Relaxed structures: GaAs0.0625Sb0.9375/In0.375Al0.625As on InP(001)

Each layer is strained to the substrate's lattice, and an alloy is one quasirandom cell.

A superlattice of the two layers (Al15As26Ga24In9Sb22), relaxed in r2SCAN:
96
Lattice="8.3226 0 0 0 8.3226 0 0 0 36.0252" pbc="T T T"
Ga 0.007 4.206 0.743
Ga 4.154 4.209 0.78
Ga 0.083 8.282 0.824
Ga 4.077 8.281 0.836
Sb 2.071 4.188 2.331
Sb 6.251 4.186 2.324
As 2.077 8.296 2.305
Sb 6.244 8.295 2.326
Ga 2.077 1.98 3.771
Ga 2.077 6.344 3.821
Ga 6.245 2.078 3.863
Ga 6.245 6.242 3.914
Sb 0.021 2.061 5.408
Sb 4.14 2.061 5.403
Sb 0.021 6.261 5.442
Sb 4.14 6.26 5.436
Ga 4.162 0.007 7.014
Ga 8.322 0.007 7.016
Ga 0.017 4.153 6.987
Ga 4.145 4.153 6.985
Sb 2.079 0.002 8.58
Sb 6.243 0.002 8.581
Sb 2.081 4.159 8.58
Sb 6.243 4.159 8.577
Ga 2.078 2.08 10.146
Ga 6.245 2.067 10.168
Ga 2.078 6.243 10.151
Ga 6.245 6.257 10.171
Sb 0.016 2.061 11.736
Sb 4.146 2.053 11.723
Sb 4.147 6.27 11.738
Sb 0.015 6.262 11.75
Ga 4.162 4.153 13.247
Ga 8.322 4.153 13.282
Ga 0.093 0.009 13.371
Ga 4.072 0.009 13.368
As 2.085 0.018 14.847
Sb 2.099 4.148 14.822
Sb 6.223 4.144 14.834
Sb 6.242 0.019 14.859
Ga 2.1 6.33 16.283
Ga 2.1 1.998 16.35
Ga 6.221 6.236 16.38
Ga 6.222 2.088 16.45
Sb 0.026 6.187 17.854
Sb 4.134 6.268 17.926
Sb 0.026 2.138 17.951
Sb 4.135 2.054 18.024
Al 0.026 4.209 19.567
Al 4.136 4.206 19.554
Al 4.159 8.275 19.619
In 8.32 8.279 19.636
As 2.086 4.272 20.949
As 6.238 4.274 20.901
As 2.194 8.214 21.084
As 6.126 8.215 21.078
In 2.121 2.118 22.471
In 6.203 2.13 22.453
Al 2.114 6.204 22.49
Al 6.208 6.195 22.472
As 8.319 6.229 23.79
As 4.165 6.116 23.909
As 8.319 2.079 23.957
As 4.167 2.187 24.078
In 0 4.196 25.462
Al 4.162 4.19 25.461
In 4.164 8.277 25.453
In 8.32 8.275 25.453
As 2.191 4.173 26.934
As 6.132 4.173 26.934
As 2.081 8.314 27.048
As 6.242 8.315 27.048
Al 2.114 2.117 28.34
Al 6.209 2.116 28.337
Al 2.114 6.208 28.331
Al 6.209 6.21 28.327
As 8.319 6.118 29.6
As 8.32 2.201 29.652
As 4.165 6.235 29.724
As 4.164 2.088 29.773
Al 4.17 4.192 31.129
Al 8.313 4.192 31.114
In -0.001 8.294 31.068
Al 4.163 8.292 31.109
As 2.077 4.264 32.462
As 6.245 4.256 32.509
As 2.172 8.228 32.534
As 6.151 8.225 32.541
In 2.096 2.103 33.959
In 6.227 2.074 34.003
Al 2.094 6.229 33.959
Al 6.228 6.247 33.991
As 0.018 6.263 35.346
As 4.142 6.246 35.377
As 0.021 2.064 35.531
As 4.14 2.077 35.566
